Relaxed structures from a DFT study of the Σ59 (7-13)[11-2] symmetric tilt grain boundary in rock-salt HfN

They can include metastable forms and reference structures, such as a clean host or a free molecule. Learned potentials proposed many of the starting structures, and made any amorphous part.

One form of the boundary (42 Hf and 42 N atoms), relaxed in r2SCAN:
84
Lattice="5.5424 0 0 0.9237 7.0953 0 0 0 26.2428" pbc="T T T"
N 4.382 4.26 0.116
Hf 3.49 2.207 0.463
N 2.556 0.142 0.718
Hf 2.537 5.198 0.999
N 1.633 3.177 1.33
Hf 0.723 1.13 1.591
N 6.261 6.164 1.904
Hf 5.308 4.12 2.188
N 4.374 2.101 2.49
Hf 3.461 0.035 2.792
N 3.5 5.082 3.127
Hf 2.589 3.079 3.506
N 1.693 0.99 3.706
Hf 1.649 6.02 4.055
N 0.69 4.036 4.176
Hf 5.392 1.904 4.39
N 5.34 6.959 4.797
Hf 4.548 4.922 5.404
N 3.644 2.905 5.476
Hf 2.722 0.881 5.793
N 2.706 6.032 5.878
Hf 5.022 2.48 7.24
N 5.78 4.535 7.286
Hf 1.292 6.47 7.406
N 1.264 1.47 7.928
Hf 2.077 3.579 8.286
N 2.949 5.619 8.643
Hf 2.998 0.544 8.872
N 3.95 2.613 9.131
Hf 4.809 4.685 9.357
N 5.789 6.67 9.678
Hf 0.229 1.607 10.023
N 1.165 3.69 10.26
Hf 2.047 5.745 10.619
N 2.085 0.68 10.912
Hf 3.039 2.726 11.165
N 3.922 4.768 11.484
Hf 4.851 6.793 11.804
N 4.854 1.762 12.085
Hf 5.796 3.809 12.351
N 1.155 5.851 12.68
Hf 1.145 0.8 12.955
N 2.084 2.835 13.238
Hf 2.976 4.888 13.584
N 3.91 6.953 13.84
Hf 3.929 1.897 14.12
N 4.834 3.918 14.451
Hf 5.743 5.965 14.712
N 0.205 0.932 15.026
Hf 1.158 2.976 15.31
N 2.092 4.994 15.612
Hf 3.005 7.061 15.913
N 2.966 2.013 16.249
Hf 3.877 4.016 16.627
N 4.773 6.105 16.827
Hf 4.818 1.076 17.176
N 5.776 3.059 17.298
Hf 1.074 5.191 17.512
N 1.126 0.136 17.919
Hf 1.918 2.174 18.525
N 2.822 4.191 18.597
Hf 3.744 6.214 18.914
N 3.76 1.063 18.999
N 0.686 2.561 20.407
Hf 1.444 4.615 20.361
Hf 5.175 0.626 20.527
N 5.202 5.625 21.049
Hf 4.389 3.516 21.407
N 3.517 1.477 21.764
Hf 3.469 6.552 21.994
N 2.516 4.482 22.252
Hf 1.657 2.41 22.478
N 0.677 0.425 22.799
Hf 6.237 5.489 23.145
N 5.302 3.405 23.381
Hf 4.419 1.35 23.741
N 4.381 6.416 24.033
Hf 3.427 4.37 24.287
N 2.544 2.328 24.606
Hf 1.615 0.302 24.925
N 1.613 5.334 25.207
Hf 0.67 3.287 25.472
N 5.311 1.245 25.801
Hf 5.321 6.295 26.077

One form of the boundary (84 Hf and 84 N atoms), relaxed in r2SCAN:
168
Lattice="6.4661 7.0953 0 -4.6186 7.0953 0 0 0 26.4179" pbc="T T T"
N -0.602 2.666 0.175
N 0.302 9.78 0.199
Hf -0.612 7.737 0.457
Hf 4.906 7.736 0.489
N 4.007 5.686 0.738
N -1.549 5.693 0.755
Hf 3.092 3.642 1.088
Hf 4.022 10.733 1.086
N 3.08 8.688 1.339
N -2.454 8.689 1.372
Hf -3.383 6.635 1.616
Hf 2.156 6.635 1.646
N 1.235 4.597 1.94
N 2.147 11.709 1.951
Hf 0.321 2.567 2.25
Hf 1.281 9.654 2.262
N 0.305 7.621 2.538
N 5.858 7.598 2.508
Hf -0.613 5.556 2.794
Hf 4.869 5.573 2.819
N -1.551 3.536 3.156
N -0.599 10.617 3.169
Hf -1.528 8.571 3.437
Hf 4.008 8.556 3.433
N -2.436 6.51 3.698
N 3.089 6.503 3.745
Hf 2.129 4.513 4.086
Hf 3.027 11.608 4.066
N 1.247 2.45 4.307
N 2.173 9.562 4.311
Hf 0.288 0.391 4.601
Hf 1.256 7.471 4.562
N 0.284 5.449 4.792
N 1.194 12.549 4.825
Hf -0.635 3.411 5.126
Hf 0.292 10.521 5.17
N -0.532 8.386 5.506
N 5.028 8.422 5.574
Hf -1.42 6.347 5.936
Hf 4.155 6.311 5.995
N -2.471 4.383 6.1
N 3.041 4.419 6.135
Hf -2.309 9.407 6.278
Hf 3.19 9.401 6.255
N -3.262 7.356 6.357
N 5.464 6.088 7.648
N -0.069 6.196 7.609
Hf 0.496 8.266 7.582
Hf -0.164 0.971 7.688
Hf 2.783 12.178 7.84
N 0.853 2.971 7.948
Hf 1.713 4.965 7.955
N 1.792 10.125 7.974
N -3.067 7.107 8.9
Hf -2.043 9.212 9.137
Hf 3.511 9.269 9.141
N -2.169 4.208 9.298
N 3.38 4.189 9.302
Hf 4.369 6.139 9.433
Hf -1.187 6.181 9.416
N -0.219 8.241 9.822
N 5.312 8.253 9.803
Hf -0.223 3.242 10.047
Hf 0.684 10.337 9.989
N 0.649 5.259 10.36
N 1.53 12.341 10.457
Hf -4.03 7.286 10.738
Hf 1.547 7.267 10.735
N 2.448 9.373 11.026
N 1.538 2.245 11.055
Hf 2.454 4.307 11.305
Hf 3.381 11.406 11.321
N -2.117 6.336 11.617
N 3.415 6.321 11.61
Hf -1.199 8.388 11.917
Hf 4.33 8.381 11.912
N -1.231 3.343 12.185
N -0.284 10.43 12.18
Hf -0.281 5.356 12.483
Hf 0.576 12.464 12.518
N 0.623 7.425 12.787
N 6.176 7.4 12.812
Hf 1.584 9.461 13.042
Hf 0.62 2.385 13.064
N 1.545 4.411 13.408
N 2.449 11.524 13.384
Hf -3.058 6.454 13.698
Hf 2.46 6.453 13.666
N -2.16 8.505 13.946
N 3.396 8.498 13.964
Hf -2.174 3.458 14.295
Hf -1.244 10.548 14.297
N -1.233 5.503 14.548
N 4.301 5.502 14.581
Hf 5.23 7.556 14.825
Hf -0.309 7.555 14.855
N 0.613 9.594 15.149
N -0.299 2.482 15.16
Hf 0.567 4.537 15.471
Hf 1.527 11.623 15.459
N -4.011 6.592 15.717
N 1.542 6.57 15.747
Hf -3.022 8.617 16.028
Hf 2.461 8.635 16.003
N 2.446 3.574 16.378
N 3.399 10.654 16.365
Hf -2.161 5.634 16.642
Hf 3.376 5.619 16.646
N 4.283 7.681 16.907
N -1.242 7.687 16.954
Hf -1.179 2.583 17.275
Hf -0.282 9.677 17.295
N -0.325 4.629 17.519
N 0.6 11.74 17.516
Hf 0.592 6.719 17.771
Hf 1.559 13.8 17.81
N 0.653 1.642 18.033
N 1.564 8.742 18.001
Hf 2.483 10.78 18.335
Hf 1.555 3.669 18.379
N 2.38 5.805 18.715
N -3.18 5.768 18.783
Hf 3.267 7.844 19.145
Hf -2.307 7.88 19.204
N -1.193 9.771 19.344
N 4.318 9.807 19.309
Hf -1.343 4.79 19.464
Hf 4.156 4.784 19.486
N 5.11 6.835 19.566
Hf 1.352 5.925 20.791
N 1.916 7.994 20.818
N -3.616 8.103 20.857
Hf 2.011 13.22 20.897
Hf -0.935 2.013 21.049
N 0.056 4.066 21.183
Hf 0.134 9.225 21.164
N 0.995 11.22 21.157
N 4.914 7.084 22.108
Hf 3.891 4.978 22.346
Hf -1.664 4.921 22.35
N -1.533 10.001 22.511
N 4.017 9.982 22.507
Hf 3.034 8.01 22.624
Hf -2.522 8.052 22.642
N -3.464 5.938 23.011
N 2.067 5.95 23.031
Hf 1.164 3.854 23.198
Hf 2.071 10.948 23.256
N 1.199 8.932 23.569
N 0.318 1.85 23.666
Hf 0.3 6.923 23.944
Hf 5.877 6.905 23.947
N -0.6 4.818 24.235
N 0.31 11.945 24.264
Hf -1.534 2.785 24.53
Hf -0.607 9.883 24.514
N -1.567 7.869 24.819
N 3.964 7.854 24.826
Hf -2.482 5.81 25.121
Hf 3.046 5.803 25.126
N 2.132 3.761 25.389
N 3.079 10.848 25.394
Hf 1.272 1.726 25.727
Hf 2.129 8.835 25.692
N -4.329 6.79 26.021
N 1.224 6.766 25.996
Hf 0.264 4.73 26.251
Hf 1.227 11.806 26.273

One form of the boundary (84 Hf and 84 N atoms), relaxed in r2SCAN:
168
Lattice="6.4661 7.0953 0 -4.6186 7.0953 0 0 0 26.3218" pbc="T T T"
N -0.585 2.663 0.049
N 0.325 9.765 0.03
Hf -0.601 7.722 0.305
Hf 4.932 7.728 0.337
N -1.531 5.679 0.593
N 4.019 5.679 0.602
Hf 3.112 3.631 0.928
Hf 4.031 10.729 0.945
N -2.432 8.679 1.215
N 3.094 8.681 1.202
Hf -3.372 6.63 1.502
Hf 2.174 6.63 1.471
N 1.241 4.601 1.786
N 2.17 11.689 1.799
Hf 0.362 2.552 2.121
Hf 1.27 9.648 2.104
N 0.324 7.593 2.365
N 5.874 7.605 2.386
Hf -0.636 5.56 2.66
Hf 4.936 5.564 2.653
N -1.511 3.52 3.029
N -0.594 10.623 3.001
Hf -1.517 8.551 3.294
Hf 4.035 8.555 3.274
N -2.429 6.496 3.589
N 3.114 6.51 3.565
Hf 2.131 4.507 3.897
Hf 3.061 11.599 3.924
N 1.254 2.457 4.148
N 2.19 9.537 4.175
Hf 0.339 0.372 4.428
Hf 1.246 7.475 4.471
N 0.286 5.445 4.669
N 1.215 12.543 4.65
Hf -0.609 3.41 5.024
Hf 0.313 10.525 4.997
N -0.499 8.421 5.375
N 5.027 8.393 5.391
Hf -1.387 6.319 5.779
Hf 4.098 6.345 5.816
N -2.467 4.388 5.966
N 3.075 4.405 5.951
Hf 3.221 9.375 6.128
Hf -2.293 9.455 6.066
N 2.251 7.336 6.332
N 5.436 6.131 7.441
Hf -0.247 1.033 7.493
N -0.137 6.134 7.475
Hf 0.6 8.172 7.457
N 0.836 3.037 7.745
Hf 1.754 5.04 7.688
Hf 2.709 12.144 7.686
N 1.763 10.104 7.771
N -3.097 7.107 8.575
Hf -2.086 9.221 8.914
Hf 3.522 9.304 8.984
N -2.193 4.232 9.115
N 3.36 4.2 9.103
Hf -1.228 6.18 9.247
Hf 4.372 6.156 9.251
N -0.26 8.251 9.61
N 5.313 8.27 9.624
Hf -0.242 3.266 9.829
Hf 0.664 10.335 9.807
N 0.613 5.275 10.228
N 1.522 12.35 10.238
Hf -4.036 7.301 10.502
Hf 1.536 7.285 10.538
N 1.525 2.262 10.834
N 2.422 9.381 10.858
Hf 2.436 4.32 11.1
Hf 3.361 11.41 11.142
N -2.146 6.347 11.423
N 3.403 6.331 11.405
Hf -1.215 8.389 11.72
Hf 4.314 8.395 11.709
N -1.234 3.356 12
N -0.312 10.445 11.975
Hf -0.318 5.375 12.312
Hf 0.574 12.476 12.311
N 0.613 7.427 12.593
N 6.151 7.413 12.605
Hf 0.614 2.383 12.865
Hf 1.55 9.477 12.85
N 1.522 4.425 13.191
N 2.432 11.528 13.21
Hf -3.084 6.463 13.498
Hf 2.449 6.469 13.465
N -2.172 8.512 13.762
N 3.379 8.511 13.754
Hf -2.184 3.462 14.105
Hf -1.265 10.559 14.089
N -1.246 5.51 14.363
N 4.28 5.511 14.376
Hf -0.327 7.561 14.632
Hf 5.22 7.561 14.663
N 0.607 9.589 14.947
N -0.323 2.502 14.96
Hf 0.577 4.543 15.265
Hf 1.486 11.639 15.282
N -4.027 6.586 15.547
N 1.523 6.598 15.526
Hf -3.089 8.627 15.813
Hf 2.483 8.63 15.821
N 2.442 3.567 16.162
N 3.359 10.67 16.19
Hf -2.188 5.635 16.435
Hf 3.365 5.639 16.455
N -1.266 7.68 16.726
N 4.276 7.694 16.75
Hf -1.214 2.591 17.085
Hf -0.283 9.684 17.058
N -0.343 4.653 17.336
N 0.593 11.734 17.309
Hf 0.602 6.716 17.632
Hf 6.127 6.723 17.589
N 0.632 1.647 17.811
N 1.561 8.746 17.829
Hf 1.534 3.665 18.158
Hf 2.457 10.78 18.185
N 2.346 5.77 18.536
N -3.18 5.798 18.552
Hf 3.234 7.871 18.94
Hf -2.251 7.846 18.977
N -1.227 9.786 19.111
N 4.314 9.803 19.127
Hf 4.141 4.736 19.226
Hf -1.373 4.816 19.289
N -0.403 6.855 19.493
Hf 1.248 6.018 20.618
N -3.589 8.06 20.602
N 1.985 8.057 20.636
Hf 2.094 13.157 20.653
Hf -0.862 2.047 20.847
Hf 0.093 9.15 20.849
N 0.084 4.086 20.932
N 1.011 11.154 20.906
N 4.944 7.083 21.736
Hf -1.674 4.887 22.145
Hf 3.934 4.969 22.075
N -1.513 9.99 22.264
N 4.041 9.959 22.276
Hf -2.525 8.035 22.412
Hf 3.075 8.01 22.408
N -3.465 5.921 22.785
N 2.107 5.94 22.771
Hf 1.183 3.855 22.968
Hf 2.089 10.925 22.99
N 0.326 1.841 23.399
N 1.234 8.915 23.388
Hf 0.311 6.906 23.699
Hf 5.884 6.89 23.663
N -0.574 4.809 24.019
N 0.322 11.929 23.995
Hf -1.514 2.78 24.303
Hf -0.588 9.87 24.261
N 3.994 7.843 24.584
N -1.556 7.86 24.566
Hf -2.467 5.795 24.87
Hf 3.063 5.802 24.881
N 2.159 3.745 25.136
N 3.082 10.835 25.161
Hf 1.274 1.714 25.472
Hf 2.166 8.815 25.473
N -4.304 6.777 25.766
N 1.235 6.763 25.754
Hf 0.298 4.714 26.011
Hf 1.234 11.807 26.026

One form of the boundary (42 Hf and 42 N atoms), relaxed in r2SCAN:
84
Lattice="5.5424 0 0 0.9237 7.0953 0 0 0 26.8188" pbc="T T T"
N 5.795 2.549 0.14
Hf 4.917 0.508 0.496
N 4.869 5.532 0.696
Hf 3.942 3.473 0.999
N 3.048 1.465 1.374
Hf 3.076 6.519 1.66
N 2.122 4.458 1.896
Hf 1.158 2.432 2.229
N 0.303 0.379 2.583
Hf 5.798 5.402 2.772
N 4.872 3.382 2.984
Hf 3.966 1.382 3.438
N 4.014 6.401 3.764
Hf 3.038 4.303 4.004
N 2.072 2.328 4.301
Hf 1.213 0.297 4.524
N 1.272 5.272 4.753
N 4.321 4.119 5.616
N 5.125 1.104 5.717
Hf 5.127 6.142 5.659
Hf 0.632 3.167 5.884
Hf 3.544 4.22 7.477
N 4.407 6.237 7.698
Hf 4.502 1.12 7.873
N 5.31 3.191 8.189
Hf 0.704 5.224 8.628
N 0.653 0.246 8.888
Hf 1.586 2.268 9.087
N 2.531 4.314 9.492
Hf 3.425 6.396 9.652
N 3.46 1.291 9.997
Hf 4.366 3.336 10.286
N 5.273 5.407 10.618
Hf 5.269 0.336 10.916
N 0.678 2.385 11.179
Hf 1.611 4.443 11.492
N 2.497 6.492 11.804
Hf 2.512 1.419 12.069
N 3.451 3.458 12.351
Hf 4.358 5.519 12.678
N 4.348 0.475 12.996
Hf 5.28 2.516 13.266
N 0.671 4.546 13.55
Hf 1.549 6.588 13.906
N 1.597 1.563 14.106
Hf 2.524 3.622 14.408
N 3.418 5.63 14.784
Hf 3.39 0.577 15.07
N 4.344 2.637 15.306
Hf 5.308 4.663 15.638
N 6.163 6.717 15.993
Hf 0.668 1.694 16.181
N 1.594 3.713 16.393
Hf 2.5 5.713 16.848
N 2.452 0.695 17.174
Hf 3.428 2.792 17.413
N 4.395 4.768 17.71
Hf 5.253 6.798 17.933
N 5.194 1.823 18.162
N 2.145 2.976 19.025
Hf 1.339 0.954 19.068
N 1.341 5.991 19.127
Hf 5.834 3.928 19.293
Hf 2.923 2.875 20.887
N 2.059 0.858 21.108
Hf 1.964 5.975 21.282
N 1.156 3.905 21.599
Hf 5.762 1.871 22.038
N 5.813 6.849 22.297
Hf 4.88 4.827 22.496
N 3.935 2.781 22.901
Hf 3.041 0.7 23.061
N 3.006 5.804 23.406
Hf 2.101 3.76 23.695
N 1.194 1.688 24.027
Hf 1.197 6.759 24.325
N 5.788 4.71 24.588
Hf 4.855 2.652 24.901
N 3.969 0.603 25.214
Hf 3.954 5.676 25.478
N 3.015 3.638 25.761
Hf 2.108 1.577 26.088
N 2.118 6.62 26.405
Hf 1.186 4.579 26.675

One form of the boundary (42 Hf and 42 N atoms), relaxed in r2SCAN:
84
Lattice="5.5424 0 0 0.9237 7.0953 0 0 0 26.5497" pbc="T T T"
N 3.823 2.011 0.243
Hf 3.812 7.062 0.508
N 2.895 4.986 0.828
Hf 1.97 2.923 1.129
N 1.047 0.907 1.376
Hf 1.076 5.985 1.743
N 5.67 3.936 1.958
Hf 4.745 1.856 2.312
N 4.736 6.918 2.59
Hf 3.842 4.874 2.878
N 2.922 2.832 3.176
Hf 1.997 0.782 3.479
N 1.97 5.829 3.78
Hf 1.066 3.832 4.023
Hf 5.696 6.8 4.761
N 4.812 4.735 4.994
Hf 3.791 2.677 5.379
N 2.9 0.695 5.541
Hf 3.001 5.729 5.667
N 1.956 3.586 5.897
Hf 1.342 1.477 6.968
N 1.333 6.54 6.979
Hf 5.866 4.523 7.118
N 4.949 2.558 7.151
N 1.852 3.787 8.467
Hf 2.804 5.804 8.584
N 2.64 0.808 8.745
Hf 3.709 2.761 8.851
N 4.609 4.831 9.299
Hf 5.423 6.931 9.701
N 5.394 1.865 10.042
Hf 0.809 3.884 10.244
N 1.75 5.958 10.524
Hf 1.707 0.92 10.787
N 2.675 2.928 11.151
Hf 3.597 4.99 11.443
N 4.503 7.045 11.699
Hf 4.475 1.967 12.051
N 5.424 4.01 12.352
Hf 0.831 6.072 12.599
N 0.806 1.023 12.908
Hf 1.718 3.056 13.24
N 2.643 5.085 13.517
Hf 2.654 0.033 13.783
N 3.572 2.109 14.103
Hf 4.496 4.172 14.403
N 5.419 6.188 14.651
Hf 5.39 1.11 15.018
N 0.796 3.159 15.233
Hf 1.721 5.239 15.587
N 1.73 0.177 15.865
Hf 2.624 2.221 16.153
N 3.544 4.263 16.451
Hf 4.469 6.313 16.754
N 4.496 1.266 17.054
Hf 5.4 3.263 17.298
Hf 0.77 0.295 18.036
N 1.654 2.36 18.269
Hf 2.675 4.419 18.654
N 3.566 6.4 18.815
Hf 3.466 1.366 18.942
N 4.51 3.509 19.172
Hf 5.125 5.618 20.243
N 5.133 0.556 20.254
Hf 0.6 2.572 20.393
N 1.517 4.537 20.425
N 4.614 3.308 21.742
Hf 3.662 1.291 21.859
N 3.826 6.287 22.02
Hf 2.757 4.334 22.125
N 1.858 2.264 22.574
Hf 1.043 0.164 22.976
N 1.072 5.23 23.317
Hf 5.657 3.212 23.519
N 4.716 1.137 23.798
Hf 4.759 6.175 24.061
N 3.791 4.167 24.425
Hf 2.869 2.105 24.718
N 1.963 0.05 24.974
Hf 1.991 5.129 25.326
N 1.042 3.085 25.627
Hf 5.635 1.024 25.874
N 5.661 6.072 26.183
Hf 4.748 4.04 26.515

One form of the boundary (88 Hf and 88 N atoms), relaxed in r2SCAN:
176
Lattice="6.4661 7.0953 0 -4.6186 7.0953 0 0 0 27.4957" pbc="T T T"
N 0.32 2.561 0.102
N 1.249 9.648 0.109
Hf 0.346 7.609 0.424
Hf 5.895 7.608 0.43
N -0.602 5.558 0.67
N 4.942 5.567 0.687
Hf -0.616 10.622 0.947
Hf -1.563 3.526 0.951
N -1.519 8.584 1.308
N 4.026 8.579 1.329
Hf -2.438 6.514 1.594
Hf 3.108 6.521 1.586
N 2.192 4.476 1.876
N 3.102 11.557 1.894
Hf 1.201 2.468 2.194
Hf 2.132 9.556 2.228
N 0.326 0.419 2.451
N 1.263 7.5 2.479
Hf 1.253 12.532 2.725
Hf 0.319 5.44 2.771
N 0.287 10.505 2.944
N -0.649 3.407 2.967
Hf -0.609 8.488 3.304
Hf 4.927 8.47 3.332
N -1.422 6.384 3.679
N 4.11 6.356 3.697
Hf -2.319 4.284 4.088
Hf 3.169 4.309 4.119
N 2.153 2.365 4.253
N 3.073 9.447 4.274
Hf 2.296 7.338 4.426
Hf -3.214 7.413 4.361
N 1.325 5.297 4.633
N -0.104 11.173 5.742
N -1.058 4.084 5.774
Hf -0.324 6.126 5.759
Hf 5.309 6.074 5.795
N -0.086 0.99 6.049
Hf 0.834 2.989 5.989
Hf 1.783 10.094 6.004
N 0.844 8.057 6.082
N 2.45 12.151 6.874
Hf -3.003 7.17 7.213
Hf 2.602 7.25 7.29
N -2.177 9.25 7.407
N 3.357 9.271 7.424
Hf -2.145 4.133 7.548
Hf 3.454 4.11 7.551
N -1.173 6.201 7.913
N 4.396 6.221 7.921
Hf -0.256 8.284 8.105
Hf 5.309 8.312 8.122
N -0.3 3.227 8.53
N 0.605 10.3 8.533
Hf 0.613 5.239 8.842
Hf 1.514 12.351 8.808
N -4.012 7.31 9.136
N 1.503 7.332 9.16
Hf 1.519 2.267 9.401
Hf 2.44 9.365 9.454
N 2.477 4.285 9.706
N 3.403 11.398 9.718
Hf -2.134 6.344 10.011
Hf 3.399 6.348 10.011
N -1.226 8.395 10.268
N 4.324 8.396 10.279
Hf -1.242 3.329 10.618
Hf -0.344 10.43 10.622
N -0.315 5.38 10.915
N 0.614 12.465 10.917
Hf 0.631 7.421 11.156
Hf 6.163 7.427 11.161
N 0.608 2.372 11.483
N 1.523 9.475 11.499
Hf 1.532 4.412 11.767
Hf 2.46 11.509 11.785
N -3.099 6.466 12.088
N 2.45 6.466 12.089
Hf -2.167 8.51 12.381
Hf 3.38 8.513 12.378
N -2.156 3.456 12.641
N -1.242 10.55 12.663
Hf -1.256 5.504 12.974
Hf 4.285 5.502 12.965
N -0.32 7.547 13.244
N 5.219 7.547 13.246
Hf 0.605 9.596 13.533
Hf -0.321 2.506 13.55
N 1.527 11.63 13.849
N 0.599 4.543 13.857
Hf -4.048 6.582 14.178
Hf 1.501 6.582 14.172
N -3.095 8.624 14.435
N 2.449 8.633 14.418
Hf 2.463 3.569 14.695
Hf 3.411 10.664 14.698
N -2.178 5.611 15.076
N 3.366 5.607 15.056
Hf -1.261 7.67 15.334
Hf 4.286 7.676 15.342
N -1.254 2.634 15.642
N -0.344 9.715 15.624
Hf 0.647 11.723 15.942
Hf -0.284 4.634 15.976
N 0.585 6.691 16.227
N 1.521 13.771 16.198
Hf 0.594 1.659 16.473
Hf 1.528 8.751 16.518
N 1.56 3.686 16.692
N 2.497 10.784 16.715
Hf -3.08 5.721 17.08
Hf 2.457 5.702 17.052
N -2.262 7.835 17.445
N 3.269 7.806 17.427
Hf 4.166 9.907 17.836
Hf -1.322 9.882 17.867
N -1.226 4.743 18.021
N -0.306 11.826 18.001
Hf 5.061 6.777 18.109
Hf -0.449 6.853 18.174
N 0.523 8.894 18.38
N 1.952 3.018 19.49
Hf -3.461 8.117 19.543
Hf 2.171 8.065 19.507
N 2.905 10.107 19.522
Hf 1.013 11.201 19.737
Hf 0.064 4.097 19.751
N 1.004 6.134 19.83
N 1.934 13.201 19.797
N -0.602 2.04 20.622
Hf -0.755 6.941 21.038
Hf 4.85 7.02 20.961
N -1.509 4.919 21.172
N 4.025 4.94 21.155
Hf -1.606 10.081 21.299
Hf 3.993 10.058 21.295
N -2.549 7.97 21.669
N 3.02 7.989 21.661
Hf -3.461 5.879 21.87
Hf 2.104 5.907 21.853
N 1.243 3.89 22.28
N 2.147 10.963 22.277
Hf 0.333 1.839 22.556
Hf 1.234 8.951 22.59
N 0.344 6.858 22.908
N 5.86 6.88 22.883
Hf 0.328 11.924 23.149
Hf -0.592 4.825 23.202
N -1.556 2.792 23.465
N -0.63 9.906 23.454
Hf -1.552 7.842 23.759
Hf 3.981 7.847 23.759
N -2.477 5.795 24.026
N 3.074 5.795 24.016
Hf 2.191 3.761 24.37
Hf 3.089 10.862 24.366
N 1.234 1.726 24.665
N 2.163 8.81 24.663
Hf -4.316 6.764 24.909
Hf 1.216 6.769 24.904
N 0.324 4.716 25.247
N 1.239 11.819 25.231
Hf -0.613 2.681 25.533
Hf 0.316 9.779 25.515
N -0.602 7.725 25.837
N 4.946 7.724 25.835
Hf -1.533 5.677 26.126
Hf 4.015 5.681 26.129
N 3.09 3.641 26.411
N 4.004 10.734 26.389
Hf -2.437 8.688 26.713
Hf 3.103 8.686 26.722
N -3.371 6.644 26.994
N 2.167 6.643 26.992
Hf 1.243 4.595 27.281
Hf 2.168 11.685 27.298

The cleaved cell (42 Hf and 42 N atoms, net moment 1.7 μB), relaxed in r2SCAN:
84
Lattice="5.5424 0 0 0.9237 7.0953 0 0 0 39.2428" pbc="T T F"
Hf 5.011 2.533 7.186
N 5.901 4.451 7.373
Hf 1.131 6.452 7.722
N 1.142 1.48 7.889
Hf 2.101 3.542 8.258
N 2.967 5.629 8.498
Hf 2.924 0.546 8.728
N 3.977 2.566 9.067
Hf 4.793 4.663 9.303
N 5.796 6.666 9.649
Hf 0.24 1.631 9.993
N 1.185 3.67 10.25
Hf 2.086 5.698 10.586
N 2.119 0.656 10.831
Hf 3.083 2.706 11.105
N 3.954 4.752 11.462
Hf 4.892 6.773 11.698
N 4.869 1.736 12.058
Hf 5.818 3.782 12.313
N 1.18 5.838 12.636
Hf 1.18 0.789 12.904
N 2.119 2.817 13.188
Hf 2.995 4.875 13.543
N 3.956 6.929 13.772
Hf 3.964 1.875 14.081
N 4.867 3.896 14.401
Hf 5.784 5.942 14.678
N 0.241 0.915 14.974
Hf 1.201 2.953 15.28
N 2.128 4.974 15.565
Hf 3.039 7.035 15.872
N 3.003 1.99 16.2
Hf 3.913 4.003 16.569
N 4.809 6.09 16.787
Hf 4.855 1.055 17.133
N 5.815 3.037 17.26
Hf 1.116 5.166 17.459
N 1.17 0.12 17.873
Hf 1.95 2.158 18.503
N 2.852 4.177 18.561
Hf 3.801 6.192 18.868
N 3.792 1.052 18.955
Hf 1.453 4.628 20.318
N 0.711 2.569 20.365
Hf 5.188 0.642 20.513
N 5.201 5.641 20.974
Hf 4.411 3.533 21.374
N 3.523 1.49 21.718
Hf 3.48 6.558 21.954
N 2.526 4.497 22.204
Hf 1.668 2.432 22.446
N 0.684 0.442 22.76
Hf 6.236 5.499 23.083
N 5.309 3.416 23.352
Hf 4.422 1.359 23.69
N 4.39 6.431 23.992
Hf 3.435 4.386 24.243
N 2.556 2.336 24.567
Hf 1.614 0.306 24.869
N 1.622 5.344 25.177
Hf 0.675 3.308 25.434
N 5.319 1.258 25.776
Hf 5.32 6.308 26.025
N 4.368 4.279 26.301
Hf 3.483 2.223 26.649
N 2.533 0.162 26.887
Hf 2.541 5.205 27.27
N 1.62 3.18 27.477
Hf 0.73 1.149 27.839
N 6.254 6.186 28.131
Hf 5.299 4.122 28.363
N 4.396 2.088 28.71
Hf 3.466 0.067 28.936
N 3.451 5.123 29.343
Hf 2.482 3.097 29.583
N 1.648 0.984 29.906
Hf 1.547 6.032 30.364
N 0.631 4.065 30.453
Hf 5.31 2.031 30.682
N 5.282 7.062 31.014
Hf 4.258 4.908 31.291
N 3.582 2.891 31.541
Hf 2.622 0.891 31.781
N 2.76 6.108 32.057

The cleaved cell (42 Hf and 42 N atoms, net moment 1.3 μB), relaxed in r2SCAN:
84
Lattice="5.5424 0 0 0.9237 7.0953 0 0 0 39.2428" pbc="T T F"
N 2.333 6.572 7.187
Hf 2.203 1.353 7.468
N 3.157 3.357 7.703
Hf 3.838 5.374 7.959
N 3.93 0.436 8.237
Hf 4.885 2.495 8.569
N 5.747 4.527 8.798
Hf 1.125 6.502 8.877
N 1.227 1.449 9.351
Hf 2.055 3.563 9.653
N 3.025 5.586 9.905
Hf 3.041 0.526 10.311
N 3.972 2.556 10.54
Hf 4.879 4.596 10.893
N 5.83 6.652 11.112
Hf 0.297 1.608 11.415
N 1.199 3.648 11.748
Hf 2.116 5.684 11.978
N 2.111 0.637 12.362
Hf 3.052 2.696 12.611
N 3.945 4.745 12.95
Hf 4.888 6.773 13.225
N 4.89 1.722 13.495
Hf 5.812 3.776 13.788
N 1.204 5.82 14.07
Hf 1.185 0.769 14.39
N 2.125 2.806 14.659
Hf 3.027 4.853 15.003
N 3.953 6.917 15.256
Hf 3.968 1.856 15.564
N 4.871 3.89 15.89
Hf 5.788 5.945 16.153
N 0.253 0.903 16.454
Hf 1.196 2.942 16.723
N 2.132 4.964 17.037
Hf 3.055 7.031 17.334
N 3.005 1.984 17.686
Hf 3.934 3.988 18.045
N 4.815 6.075 18.262
Hf 4.87 1.039 18.599
N 5.823 3.036 18.728
Hf 1.122 5.155 18.934
N 1.175 0.101 19.345
Hf 1.976 2.145 19.933
N 2.87 4.158 20.02
Hf 3.787 6.187 20.329
N 3.812 1.034 20.428
N 0.739 2.522 21.83
Hf 1.504 4.572 21.791
Hf 5.22 0.593 21.961
N 5.253 5.591 22.453
Hf 4.445 3.485 22.845
N 3.568 1.436 23.191
Hf 3.523 6.505 23.417
N 2.564 4.45 23.679
Hf 1.717 2.376 23.89
N 0.727 0.389 24.246
Hf 0.741 5.446 24.556
N 5.355 3.366 24.834
Hf 4.461 1.317 25.167
N 4.441 6.38 25.476
Hf 3.466 4.342 25.7
N 2.599 2.29 26.038
Hf 1.666 0.267 26.352
N 1.651 5.305 26.608
Hf 0.737 3.251 26.908
N 5.356 1.206 27.212
Hf 5.378 6.248 27.548
N 4.434 4.224 27.785
Hf 3.57 2.177 28.149
N 2.603 0.124 28.416
Hf 2.575 5.159 28.655
N 1.667 3.14 28.976
Hf 0.731 1.109 29.265
N 6.287 6.138 29.589
Hf 5.279 4.129 29.938
N 4.461 2.034 30.18
Hf 3.404 0.02 30.515
N 3.449 5.1 30.744
Hf 2.588 3.019 30.982
N 1.629 0.948 31.368
Hf 1.618 5.921 31.521
N 0.843 3.931 31.877
Hf 5.502 2.014 32.056
